Relaxed crystal structures

Y3In2Ga3O12 (Ia-3d), relaxed in r2SCANh:
{"group": "Ia-3d", "cell": {"a": 12.554}, "sites": [["Y", "24c", 0.125, 0, 0.25], ["In", "16a", 0, 0, 0], ["Ga", "24d", 0.375, 0, 0.25], ["O", "96h", 0.0282, 0.0603, 0.6573]]}

GaBO3 (R-3c), relaxed in r2SCANh:
{"group": "R-3c", "cell": {"a": 4.559, "c": 14.159}, "sites": [["Ga", "6b", 0, 0, 0], ["B", "6a", 0, 0, 0.25], ["O", "18e", 0.3012, 0, 0.25]]}

Tb3GaO6 (Cmc21), relaxed in r2SCANh:
{"group": "Cmc2_1", "cell": {"a": 8.872, "b": 11.116, "c": 5.42}, "sites": [["Tb", "4a", 0, 0.1026, 0], ["Tb", "8b", 0.1929, 0.3946, 0.0469], ["Ga", "4a", 0, 0.307, 0.5786], ["O", "4a", 0, 0.2844, 0.2443], ["O", "4a", 0, 0.4604, 0.7183], ["O", "8b", 0.1571, 0.237, 0.7545], ["O", "8b", 0.1602, 0.0158, 0.2745]]}

Sr2GaSbO6 (I4/m), relaxed in r2SCANh:
{"group": "I4/m", "cell": {"a": 5.522, "c": 7.924}, "sites": [["Sr", "4d", 0, 0.5, 0.25], ["Ga", "2a", 0, 0, 0], ["Sb", "2b", 0, 0, 0.5], ["O", "4e", 0, 0, 0.2513], ["O", "8h", 0.2176, 0.2827, 0]]}

NaGaGe2O6 (C2/c), relaxed in r2SCANh:
{"group": "C2/c", "cell": {"a": 9.896, "b": 8.79, "c": 5.456, "beta": 107.52}, "sites": [["Na", "4e", 0, 0.1968, 0.25], ["Ga", "4e", 0, 0.5926, 0.25], ["Ge", "8f", 0.2115, 0.0961, 0.7733], ["O", "8f", 0.1036, 0.4189, 0.1271], ["O", "8f", 0.1378, 0.0112, 0.9925], ["O", "8f", 0.1423, 0.2749, 0.695]]}

ErGaO3 (P63cm), relaxed in r2SCANh:
{"group": "P6_3cm", "cell": {"a": 5.971, "c": 11.557}, "sites": [["Er", "2a", 0, 0, 0], ["Er", "4b", "1/3", "2/3", 0.0423], ["Ga", "6c", 0.3342, 0, 0.2749], ["O", "2a", 0, 0, 0.2976], ["O", "4b", "1/3", "2/3", 0.2559], ["O", "6c", 0.3055, 0, 0.1122], ["O", "6c", 0.3607, 0, 0.4366]]}

Nd3GaO6 (Cmc21), relaxed in r2SCANh:
{"group": "Cmc2_1", "cell": {"a": 9.212, "b": 11.539, "c": 5.594}, "sites": [["Nd", "4a", 0, 0.1041, 0], ["Nd", "8b", 0.1926, 0.3938, 0.0432], ["Ga", "4a", 0, 0.3079, 0.5779], ["O", "4a", 0, 0.2852, 0.2528], ["O", "4a", 0, 0.4574, 0.7068], ["O", "8b", 0.1535, 0.2397, 0.7437], ["O", "8b", 0.1595, 0.013, 0.2735]]}

Ga2O3 (R-3c), relaxed in r2SCANh:
{"group": "R-3c", "cell": {"a": 4.968, "c": 13.399}, "sites": [["Ga", "12c", 0, 0, 0.1447], ["O", "18e", 0.3037, 0, 0.25]]}

InGaO3 (P63/mmc), relaxed in r2SCANh:
{"group": "P6_3/mmc", "cell": {"a": 3.31, "c": 12.007}, "sites": [["In", "2a", 0, 0, 0], ["Ga", "2c", "1/3", "2/3", 0.25], ["O", "2b", 0, 0, 0.25], ["O", "4f", "1/3", "2/3", 0.0874]]}

Sr2GaTaO6 (I4/m), relaxed in r2SCANh:
{"group": "I4/m", "cell": {"a": 5.549, "c": 7.906}, "sites": [["Sr", "4d", 0, 0.5, 0.25], ["Ga", "2a", 0, 0, 0], ["Ta", "2b", 0, 0, 0.5], ["O", "4e", 0, 0, 0.2503], ["O", "8h", 0.2231, 0.2768, 0]]}

PrGaO3 (Pnma), relaxed in r2SCANh:
{"group": "Pnma", "cell": {"a": 5.49, "b": 7.734, "c": 5.464}, "sites": [["Pr", "4c", 0.0352, 0.25, 0.4916], ["Ga", "4a", 0, 0, 0], ["O", "4c", 0.4866, 0.25, 0.5735], ["O", "8d", 0.2181, 0.5397, 0.719]]}

NdGaO3 (Pnma), relaxed in r2SCANh:
{"group": "Pnma", "cell": {"a": 5.5, "b": 7.699, "c": 5.421}, "sites": [["Nd", "4c", 0.0438, 0.25, 0.4895], ["Ga", "4a", 0, 0, 0], ["O", "4c", 0.4827, 0.25, 0.5792], ["O", "8d", 0.2121, 0.5425, 0.7129]]}
